Relaxed structures from a DFT study of Ta at the Σ3 (112)[1-10] symmetric tilt grain boundary in fcc Cu

They can include metastable forms and reference structures, such as a clean host or a free molecule. Learned potentials proposed many of the starting structures, and made any amorphous part.

A periodic cell (Cu231Ta), relaxed in r2SCAN with the first 20 atoms held:
232
Lattice="5.0567 6.1932 0 -5.0567 6.1932 0 0 0 42.5377" pbc="T T T"
Cu 0 0.061 0.922
Cu -1.264 4.151 0.874
Cu 1.264 4.15 0.874
Cu -2.528 6.254 0.922
Cu 0 6.254 0.922
Cu 2.528 6.254 0.922
Cu -1.264 10.344 0.874
Cu 1.264 10.344 0.874
Cu -2.529 3.63 40.982
Cu 0 3.63 40.982
Cu 2.529 3.63 40.982
Cu 0 9.823 40.982
Cu -3.793 5.758 41.424
Cu -1.264 5.758 41.424
Cu 1.264 5.758 41.424
Cu 3.793 5.758 41.424
Cu -1.264 1.926 42.401
Cu 1.264 1.926 42.401
Cu -1.264 8.119 42.401
Cu 1.264 8.119 42.401
Cu 0.001 2.338 2.019
Cu -2.527 8.532 2.02
Cu 0.002 8.532 2.019
Cu 2.53 8.532 2.02
Cu -3.791 6.609 2.963
Cu -1.262 6.609 2.963
Cu 1.266 6.609 2.963
Cu 3.795 6.609 2.962
Cu -2.525 4.525 3.205
Cu 0.004 4.525 3.207
Cu 2.532 4.526 3.207
Cu 0.003 10.719 3.207
Cu -1.261 2.587 4.198
Cu 1.267 2.587 4.197
Cu -1.261 8.781 4.197
Cu 1.267 8.78 4.198
Cu 0.002 0.56 5.031
Cu -2.526 6.754 5.031
Cu 0.002 6.754 5.031
Cu 2.53 6.754 5.029
Cu -3.791 4.69 5.522
Cu -1.263 4.69 5.521
Cu 1.266 4.69 5.524
Cu 3.794 4.69 5.524
Cu 0.001 2.671 6.381
Cu -2.527 8.864 6.38
Cu 0.001 8.864 6.381
Cu 2.53 8.864 6.381
Cu -3.792 6.803 7.148
Cu -1.264 6.803 7.148
Cu 1.266 6.803 7.147
Cu 3.792 6.803 7.147
Cu -2.53 4.746 7.772
Cu -0.002 4.747 7.773
Cu 2.527 4.746 7.774
Cu -0.001 10.939 7.773
Cu -1.266 2.702 8.563
Cu 1.263 2.702 8.563
Cu -1.266 8.896 8.563
Cu 1.263 8.895 8.563
Cu -0.004 0.641 9.301
Cu -2.531 6.835 9.304
Cu -0.001 6.835 9.301
Cu 2.526 6.835 9.305
Cu -3.795 4.779 9.985
Cu -1.268 4.78 9.985
Cu 1.26 4.78 9.984
Cu 3.789 4.78 9.985
Cu -0.004 2.728 10.746
Cu -2.532 8.922 10.748
Cu -0.003 8.921 10.747
Cu 2.525 8.922 10.748
Cu -3.8 6.864 11.474
Cu -1.266 6.864 11.474
Cu 1.26 6.865 11.478
Cu 3.788 6.865 11.478
Cu -2.534 4.808 12.18
Cu -0.005 4.806 12.177
Cu 2.523 4.808 12.177
Cu -0.006 11 12.177
Cu -1.27 2.754 12.938
Cu 1.258 2.754 12.938
Cu -1.27 8.947 12.938
Cu 1.258 8.947 12.938
Cu -2.535 6.891 13.644
Cu -0.008 0.697 13.658
Cu -0.006 6.89 13.657
Cu 2.522 6.893 13.658
Cu -3.802 4.832 14.361
Cu -1.27 4.833 14.361
Cu 1.257 4.833 14.36
Cu 3.784 4.834 14.36
Cu -0.008 2.776 15.139
Cu -2.537 8.975 15.14
Cu -0.008 8.97 15.139
Cu 2.52 8.973 15.139
Cu -3.795 6.921 15.823
Cu -1.28 6.921 15.823
Cu 1.258 6.922 15.836
Cu 3.781 6.922 15.837
Cu -2.538 4.855 16.53
Cu -0.009 4.856 16.53
Cu 2.519 4.861 16.535
Cu -0.01 11.049 16.53
Cu -1.277 2.806 17.365
Cu 1.254 2.812 17.361
Cu -1.275 9.005 17.361
Cu 1.256 9 17.365
Cu 0.004 0.758 17.976
Cu -2.539 6.958 17.996
Cu -0.026 6.952 17.975
Cu 2.517 6.958 18.01
Cu -3.798 4.885 18.689
Cu -1.28 4.886 18.689
Cu 1.249 4.884 18.689
Cu 3.785 4.883 18.689
Cu -0.018 2.861 19.636
Cu -0.009 9.056 19.636
Cu -2.541 9.069 19.652
Cu 2.515 9.055 19.684
Cu -3.785 6.937 20.135
Cu -1.295 6.938 20.136
Cu 1.206 6.914 20.11
Cu 3.826 6.913 20.11
Cu -1.293 4.643 21.078
Cu 1.22 4.567 21.079
Cu -1.251 10.759 21.079
Cu 1.26 10.835 21.079
Cu -1.22 2.431 21.986
Cu 1.273 2.36 22.039
Cu -1.304 8.554 22.04
Cu 1.189 8.623 21.987
Cu 0.029 0.263 22.257
Cu -2.543 6.441 22.276
Cu -0.057 6.457 22.257
Ta 2.516 6.462 22.281
Cu -2.544 4.139 23.261
Cu 2.511 4.093 23.314
Cu 0.005 4.177 23.272
Cu -0.037 10.369 23.272
Cu -0.022 1.93 24.322
Cu -3.81 6.007 24.341
Cu -1.279 6.007 24.341
Cu -0.01 8.124 24.323
Cu 1.229 6.014 24.42
Cu 3.796 6.012 24.422
Cu -2.545 8.082 24.409
Cu 2.513 8.138 24.384
Cu -1.273 3.784 25.466
Cu 1.241 3.762 25.482
Cu -1.274 9.954 25.483
Cu 1.241 9.976 25.466
Cu -2.544 5.741 26.386
Cu -0.038 5.736 26.428
Cu 2.513 5.727 26.425
Cu 0.008 11.929 26.429
Cu -1.278 1.629 26.722
Cu 1.249 1.629 26.734
Cu -1.279 7.821 26.735
Cu 1.248 7.822 26.723
Cu -2.543 3.613 27.661
Cu -0.016 3.61 27.67
Cu 2.513 3.611 27.68
Cu -0.013 9.803 27.67
Cu -3.792 5.681 28.495
Cu -1.292 5.681 28.494
Cu 1.245 5.679 28.489
Cu 3.784 5.679 28.489
Cu -0.01 1.555 29.038
Cu -0.014 7.748 29.038
Cu 2.516 7.743 29.031
Cu -2.541 7.751 29.043
Cu -1.278 3.6 29.859
Cu 1.25 3.601 29.867
Cu -1.275 9.794 29.867
Cu 1.253 9.794 29.859
Cu -2.539 5.679 30.635
Cu -0.013 5.679 30.62
Cu 2.517 5.676 30.62
Cu -0.009 11.872 30.62
Cu 1.255 1.551 31.279
Cu -1.273 7.744 31.279
Cu 1.255 7.744 31.273
Cu 3.783 7.744 31.273
Cu -2.538 3.612 32.05
Cu -0.011 3.613 32.053
Cu 2.519 3.611 32.054
Cu -0.008 9.806 32.053
Cu -3.803 5.684 32.792
Cu -1.27 5.684 32.792
Cu 1.256 5.685 32.785
Cu 3.784 5.685 32.786
Cu -0.007 1.559 33.482
Cu -2.535 7.751 33.485
Cu -0.006 7.752 33.482
Cu 2.521 7.753 33.481
Cu -1.272 3.625 34.247
Cu 1.258 3.625 34.246
Cu -1.271 9.818 34.246
Cu 1.259 9.818 34.246
Cu -2.534 5.693 34.966
Cu -0.004 5.693 34.968
Cu 2.523 5.694 34.965
Cu -0.007 11.887 34.968
Cu -1.268 1.571 35.673
Cu 1.26 1.571 35.674
Cu -1.268 7.764 35.675
Cu 1.26 7.764 35.673
Cu -2.532 3.638 36.452
Cu -0.004 3.638 36.451
Cu 2.524 3.638 36.451
Cu -0.004 9.832 36.451
Cu -3.795 5.701 37.143
Cu -1.267 5.701 37.143
Cu 1.262 5.701 37.144
Cu 3.789 5.701 37.144
Cu -0.002 1.584 37.852
Cu -2.53 7.777 37.852
Cu -0.002 7.777 37.852
Cu 2.527 7.776 37.85
Cu -1.266 3.65 38.677
Cu 1.263 3.65 38.677
Cu -1.265 9.844 38.676
Cu 1.263 9.844 38.677
Cu -2.529 5.705 39.307
Cu -0.001 5.706 39.306
Cu 2.528 5.705 39.308
Cu 0 11.899 39.306
Cu -1.264 1.598 40.013
Cu 1.265 1.598 40.014
Cu -1.264 7.791 40.014
Cu 1.265 7.791 40.013

A slab (Cu231Ta), relaxed in r2SCAN with the first 20 atoms held:
232
Lattice="5.0567 6.1932 0 -5.0567 6.1932 0 0 0 54.39" pbc="T T F"
Cu -2.526 3.67 26.237
Cu 0.003 3.67 26.237
Cu 2.531 3.67 26.237
Cu 0.003 9.863 26.237
Cu -3.79 5.796 26.675
Cu -1.262 5.796 26.675
Cu 1.267 5.796 26.675
Cu 3.795 5.796 26.675
Cu -1.262 1.969 27.656
Cu 1.267 1.969 27.656
Cu -1.262 8.162 27.656
Cu 1.267 8.162 27.656
Cu 0.003 0.103 28.703
Cu -1.262 4.193 28.675
Cu 1.267 4.193 28.675
Cu -2.526 6.297 28.703
Cu 0.003 6.297 28.703
Cu 2.531 6.297 28.703
Cu -1.262 10.386 28.675
Cu 1.267 10.386 28.675
Cu -1.277 3.774 6.472
Cu 1.252 3.774 6.472
Cu -1.276 9.967 6.472
Cu 1.252 9.967 6.472
Cu -2.541 5.8 7.1
Cu -0.013 5.8 7.1
Cu 2.516 5.8 7.1
Cu -0.013 11.994 7.1
Cu -1.277 1.651 7.755
Cu 1.251 1.651 7.755
Cu -1.277 7.844 7.755
Cu 1.251 7.844 7.755
Cu -2.541 3.702 8.555
Cu -0.013 3.702 8.555
Cu 2.515 3.702 8.555
Cu -0.013 9.895 8.555
Cu -3.805 5.802 9.268
Cu -1.277 5.802 9.268
Cu 1.251 5.803 9.268
Cu 3.78 5.802 9.268
Cu -0.012 1.666 9.986
Cu -2.54 7.859 9.986
Cu -0.012 7.859 9.986
Cu 2.517 7.859 9.986
Cu -1.275 3.735 10.725
Cu 1.253 3.735 10.725
Cu -1.275 9.928 10.725
Cu 1.253 9.928 10.725
Cu -2.538 5.799 11.454
Cu -0.01 5.799 11.454
Cu 2.519 5.799 11.454
Cu -0.01 11.992 11.454
Cu -1.273 1.669 12.179
Cu 1.255 1.669 12.179
Cu -1.273 7.862 12.179
Cu 1.255 7.862 12.179
Cu -2.538 3.732 12.914
Cu -0.009 3.732 12.913
Cu 2.519 3.732 12.913
Cu -0.009 9.925 12.914
Cu -3.801 5.797 13.645
Cu -1.273 5.797 13.645
Cu 1.256 5.797 13.645
Cu 3.784 5.797 13.645
Cu -0.007 1.666 14.372
Cu -2.535 7.86 14.372
Cu -0.007 7.86 14.372
Cu 2.521 7.86 14.372
Cu -1.27 3.729 15.103
Cu 1.258 3.729 15.103
Cu -1.27 9.922 15.103
Cu 1.258 9.922 15.103
Cu -2.534 5.792 15.834
Cu -0.006 5.792 15.834
Cu 2.523 5.792 15.834
Cu -0.005 11.985 15.834
Cu -1.269 1.663 16.561
Cu 1.259 1.663 16.56
Cu -1.269 7.856 16.56
Cu 1.259 7.856 16.56
Cu -2.533 3.726 17.297
Cu -0.005 3.726 17.297
Cu 2.524 3.726 17.296
Cu -0.005 9.919 17.297
Cu -3.796 5.787 18.023
Cu -1.268 5.787 18.023
Cu 1.261 5.787 18.023
Cu 3.789 5.787 18.023
Cu -0.002 1.659 18.746
Cu -2.531 7.852 18.746
Cu -0.002 7.852 18.746
Cu 2.526 7.852 18.746
Cu -1.266 3.722 19.495
Cu 1.262 3.722 19.495
Cu -1.266 9.915 19.495
Cu 1.262 9.915 19.495
Cu -2.53 5.783 20.211
Cu -0.002 5.783 20.211
Cu 2.527 5.783 20.211
Cu -0.001 11.976 20.211
Cu -1.265 1.656 20.929
Cu 1.264 1.656 20.929
Cu -1.265 7.849 20.929
Cu 1.263 7.849 20.929
Cu -2.529 3.717 21.702
Cu 0 3.717 21.702
Cu 2.528 3.717 21.702
Cu 0 9.91 21.702
Cu -3.792 5.774 22.392
Cu -1.263 5.774 22.392
Cu 1.265 5.774 22.392
Cu 3.793 5.774 22.392
Cu 0.002 1.652 23.104
Cu -2.527 7.845 23.105
Cu 0.002 7.845 23.105
Cu 2.53 7.845 23.104
Cu -1.262 3.711 23.931
Cu 1.266 3.711 23.931
Cu -1.262 9.904 23.931
Cu 1.266 9.904 23.931
Cu -2.526 5.763 24.556
Cu 0.003 5.763 24.555
Cu 2.531 5.763 24.555
Cu 0.002 11.956 24.556
Cu -1.261 1.648 25.266
Cu 1.268 1.648 25.266
Cu -1.26 7.841 25.266
Cu 1.268 7.842 25.266
Cu 0.004 2.362 29.82
Cu -2.524 8.556 29.82
Cu 0.004 8.556 29.82
Cu 2.532 8.556 29.819
Cu -3.788 6.603 30.742
Cu -1.261 6.603 30.741
Cu 1.269 6.603 30.742
Cu 3.796 6.602 30.742
Cu -2.523 4.519 31.047
Cu 0.006 4.519 31.044
Cu 2.533 4.519 31.046
Cu 0.004 10.712 31.044
Cu -1.26 2.547 32.006
Cu 1.269 2.548 32.007
Cu -1.259 8.741 32.008
Cu 1.269 8.741 32.006
Cu 0.004 0.491 32.818
Cu -2.524 6.684 32.821
Cu 0.003 6.683 32.819
Cu 2.532 6.684 32.821
Cu -1.26 4.62 33.36
Cu 1.268 4.62 33.363
Cu -1.262 10.814 33.363
Cu 1.266 10.814 33.36
Cu 0.002 2.582 34.195
Cu -2.526 8.776 34.196
Cu 0.004 8.776 34.195
Cu 2.531 8.775 34.196
Cu -3.791 6.704 34.953
Cu -1.262 6.704 34.953
Cu 1.263 6.703 34.95
Cu 3.797 6.703 34.95
Cu -2.528 4.642 35.6
Cu 0 4.643 35.606
Cu 2.528 4.643 35.608
Cu 0 10.835 35.606
Cu -1.265 2.587 36.383
Cu 1.264 2.588 36.381
Cu -1.264 8.781 36.381
Cu 1.265 8.78 36.384
Cu -0.001 0.519 37.121
Cu -2.53 6.711 37.119
Cu -0.002 6.713 37.121
Cu 2.527 6.711 37.11
Cu -3.795 4.652 37.818
Cu -1.268 4.652 37.817
Cu 1.261 4.652 37.821
Cu 3.79 4.651 37.822
Cu -0.001 2.591 38.57
Cu -2.531 8.782 38.566
Cu -0.004 8.785 38.57
Cu 2.526 8.785 38.569
Cu -3.796 6.72 39.303
Cu -1.267 6.72 39.302
Cu 1.267 6.719 39.293
Cu 3.783 6.719 39.293
Cu -2.533 4.658 40.017
Cu -0.004 4.657 40.019
Cu 2.523 4.65 40.023
Cu -0.006 10.851 40.02
Cu -1.27 2.596 40.753
Cu 1.261 2.597 40.763
Cu -1.271 8.79 40.763
Cu 1.259 8.79 40.753
Cu -0.018 0.533 41.474
Cu -2.535 6.724 41.485
Cu 0.005 6.726 41.474
Cu 2.522 6.714 41.483
Cu -3.799 4.66 42.211
Cu -1.273 4.66 42.21
Cu 1.251 4.662 42.226
Cu 3.79 4.663 42.226
Cu -0.018 2.603 42.948
Cu 0.002 8.796 42.948
Cu 2.521 8.775 42.937
Cu -2.536 8.8 42.956
Cu -3.813 6.731 43.659
Cu -1.26 6.732 43.658
Cu 1.261 6.722 43.68
Cu 3.78 6.722 43.681
Cu -2.538 4.625 44.406
Cu -0.031 4.666 44.423
Cu 2.519 4.657 44.42
Cu 0.013 10.86 44.424
Cu 1.231 2.627 45.137
Cu -1.249 8.821 45.137
Cu 1.26 8.773 45.149
Cu -1.279 2.581 45.15
Cu -0.05 0.46 45.884
Cu 0.035 6.653 45.883
Cu 2.521 6.666 45.857
Ta -2.536 6.712 45.975
Cu -1.251 4.569 46.718
Cu 1.268 4.598 46.671
Cu -1.284 10.791 46.671
Cu 1.235 10.761 46.719
Cu 0.019 2.502 47.325
Cu -0.034 8.695 47.324
Cu 2.521 8.737 47.333
Cu -2.536 8.797 47.48
Cu 1.286 6.698 47.964
Cu 3.756 6.697 47.965
Cu -3.813 6.682 48.131
Cu -1.257 6.683 48.13

A slab (Cu231Ta), relaxed in r2SCAN with the first 20 atoms held:
232
Lattice="5.0567 6.1932 0 -5.0567 6.1932 0 0 0 54.39" pbc="T T F"
Cu -2.526 3.67 26.237
Cu 0.003 3.67 26.237
Cu 2.531 3.67 26.237
Cu 0.003 9.863 26.237
Cu -3.79 5.796 26.675
Cu -1.262 5.796 26.675
Cu 1.267 5.796 26.675
Cu 3.795 5.796 26.675
Cu -1.262 1.969 27.656
Cu 1.267 1.969 27.656
Cu -1.262 8.162 27.656
Cu 1.267 8.162 27.656
Cu 0.003 0.103 28.703
Cu -1.262 4.193 28.675
Cu 1.267 4.193 28.675
Cu -2.526 6.297 28.703
Cu 0.003 6.297 28.703
Cu 2.531 6.297 28.703
Cu -1.262 10.386 28.675
Cu 1.267 10.386 28.675
Cu -1.277 3.774 6.472
Cu 1.251 3.774 6.472
Cu -1.277 9.967 6.472
Cu 1.252 9.967 6.472
Cu -2.541 5.801 7.1
Cu -0.013 5.801 7.1
Cu 2.515 5.801 7.1
Cu -0.013 11.994 7.1
Cu -1.278 1.651 7.755
Cu 1.251 1.651 7.755
Cu -1.278 7.844 7.755
Cu 1.251 7.844 7.755
Cu -2.542 3.703 8.555
Cu -0.013 3.703 8.555
Cu 2.515 3.703 8.555
Cu -0.013 9.896 8.555
Cu -3.806 5.803 9.268
Cu -1.277 5.803 9.268
Cu 1.251 5.803 9.268
Cu 3.779 5.803 9.267
Cu -0.012 1.666 9.986
Cu -2.541 7.859 9.986
Cu -0.012 7.859 9.986
Cu 2.516 7.859 9.986
Cu -1.275 3.735 10.725
Cu 1.253 3.735 10.725
Cu -1.275 9.929 10.725
Cu 1.253 9.929 10.725
Cu -2.538 5.8 11.454
Cu -0.01 5.8 11.454
Cu 2.518 5.8 11.454
Cu -0.01 11.993 11.454
Cu -1.274 1.669 12.179
Cu 1.255 1.669 12.179
Cu -1.274 7.862 12.179
Cu 1.255 7.862 12.179
Cu -2.538 3.733 12.913
Cu -0.009 3.733 12.913
Cu 2.519 3.733 12.913
Cu -0.009 9.926 12.913
Cu -3.801 5.797 13.645
Cu -1.273 5.797 13.645
Cu 1.256 5.797 13.645
Cu 3.784 5.797 13.645
Cu -0.007 1.667 14.372
Cu -2.536 7.86 14.372
Cu -0.007 7.86 14.372
Cu 2.521 7.86 14.372
Cu -1.271 3.73 15.103
Cu 1.258 3.73 15.103
Cu -1.271 9.923 15.103
Cu 1.258 9.923 15.103
Cu -2.534 5.792 15.834
Cu -0.006 5.792 15.834
Cu 2.523 5.792 15.834
Cu -0.006 11.986 15.834
Cu -1.269 1.663 16.56
Cu 1.259 1.663 16.56
Cu -1.269 7.856 16.561
Cu 1.259 7.857 16.56
Cu -2.533 3.726 17.297
Cu -0.005 3.726 17.297
Cu 2.523 3.726 17.297
Cu -0.005 9.919 17.297
Cu -3.796 5.788 18.023
Cu -1.268 5.788 18.023
Cu 1.261 5.788 18.023
Cu 3.789 5.788 18.024
Cu -0.003 1.659 18.746
Cu -2.531 7.853 18.746
Cu -0.002 7.853 18.746
Cu 2.526 7.853 18.746
Cu -1.266 3.722 19.495
Cu 1.262 3.722 19.495
Cu -1.266 9.916 19.495
Cu 1.262 9.915 19.495
Cu -2.53 5.783 20.211
Cu -0.001 5.783 20.211
Cu 2.527 5.783 20.211
Cu -0.001 11.976 20.211
Cu -1.265 1.656 20.929
Cu 1.263 1.656 20.929
Cu -1.265 7.849 20.929
Cu 1.264 7.849 20.929
Cu -2.529 3.717 21.702
Cu 0 3.717 21.702
Cu 2.528 3.717 21.702
Cu 0 9.91 21.702
Cu -3.792 5.774 22.392
Cu -1.264 5.774 22.391
Cu 1.265 5.774 22.392
Cu 3.793 5.774 22.392
Cu 0.002 1.652 23.105
Cu -2.527 7.845 23.104
Cu 0.002 7.845 23.104
Cu 2.53 7.846 23.105
Cu -1.262 3.711 23.931
Cu 1.266 3.711 23.931
Cu -1.262 9.904 23.931
Cu 1.266 9.905 23.931
Cu -2.526 5.763 24.555
Cu 0.002 5.763 24.556
Cu 2.531 5.763 24.555
Cu 0.003 11.956 24.556
Cu -1.26 1.648 25.266
Cu 1.268 1.648 25.266
Cu -1.26 7.841 25.266
Cu 1.268 7.842 25.266
Cu 0.004 2.363 29.82
Cu -2.524 8.556 29.819
Cu 0.003 8.556 29.819
Cu 2.533 8.556 29.82
Cu -3.789 6.604 30.742
Cu -1.26 6.604 30.743
Cu 1.269 6.604 30.742
Cu 3.797 6.604 30.742
Cu -2.523 4.52 31.043
Cu 0.005 4.52 31.043
Cu 2.534 4.519 31.044
Cu 0.005 10.713 31.044
Cu -1.259 2.549 32.008
Cu 1.27 2.549 32.005
Cu -1.259 8.743 32.007
Cu 1.268 8.742 32.005
Cu 0.003 0.493 32.82
Cu -2.525 6.686 32.819
Cu 0.005 6.686 32.819
Cu 2.533 6.686 32.82
Cu -1.261 4.622 33.362
Cu 1.267 4.622 33.359
Cu -1.261 10.816 33.361
Cu 1.268 10.816 33.359
Cu 0.005 2.584 34.193
Cu -2.526 8.777 34.195
Cu 0.003 8.777 34.195
Cu 2.529 8.777 34.193
Cu -1.262 6.705 34.949
Cu -3.791 6.705 34.953
Cu 1.266 6.705 34.952
Cu 3.794 6.706 34.953
Cu -2.528 4.645 35.605
Cu 0.001 4.645 35.605
Cu 2.528 4.645 35.604
Cu 0.001 10.838 35.605
Cu -1.264 2.589 36.373
Cu 1.265 2.589 36.382
Cu -1.264 8.782 36.379
Cu 1.263 8.783 36.382
Cu -0.001 0.521 37.121
Cu -2.529 6.715 37.119
Cu -0.002 6.715 37.118
Cu 2.527 6.714 37.121
Cu -3.795 4.654 37.82
Cu -1.266 4.655 37.817
Cu 1.263 4.654 37.82
Cu 3.79 4.652 37.816
Cu -0.007 2.593 38.559
Cu -2.529 8.787 38.568
Cu -0.003 8.787 38.568
Cu 2.531 8.786 38.559
Cu -3.796 6.721 39.303
Cu -1.267 6.722 39.301
Cu 1.262 6.721 39.302
Cu 3.789 6.714 39.303
Cu -2.532 4.659 40.015
Cu -0.004 4.66 40.016
Cu 2.526 4.659 40.024
Cu -0.006 10.852 40.025
Cu -1.269 2.586 40.744
Cu 1.253 2.599 40.741
Cu 1.266 8.792 40.741
Cu -1.269 8.792 40.756
Cu -0.003 0.533 41.496
Cu -2.534 6.726 41.486
Cu -0.006 6.725 41.487
Cu 2.519 6.726 41.496
Cu -1.271 4.647 42.199
Cu -3.793 4.667 42.213
Cu 1.251 4.666 42.214
Cu 3.786 4.673 42.223
Cu -0.013 2.595 42.937
Cu -2.541 8.8 42.938
Cu 0 8.8 42.937
Cu 2.528 8.788 42.937
Cu -3.789 6.738 43.685
Cu -1.271 6.689 43.675
Cu 1.247 6.738 43.684
Cu 3.785 6.728 43.694
Cu -2.528 4.627 44.408
Cu -0.014 4.628 44.409
Cu 2.502 4.68 44.416
Cu 0.012 10.874 44.416
Cu -1.271 2.573 45.142
Cu 1.21 2.565 45.156
Cu 1.305 8.758 45.155
Ta -1.272 8.785 45.273
Cu -0.025 0.474 45.891
Cu -2.579 6.607 45.883
Cu 0.039 6.609 45.883
Cu 2.542 6.666 45.891
Cu -1.27 4.591 46.665
Cu 1.28 4.568 46.66
Cu 1.236 10.761 46.66
Cu 3.787 4.67 46.808
Cu -0.015 2.565 47.338
Cu 2.532 8.758 47.338
Cu -2.561 8.772 47.493
Cu 0.022 8.772 47.491
Cu -1.27 6.717 47.922
Cu -3.83 6.69 47.968
Cu 1.29 6.691 47.968
Cu 3.787 6.794 48.035
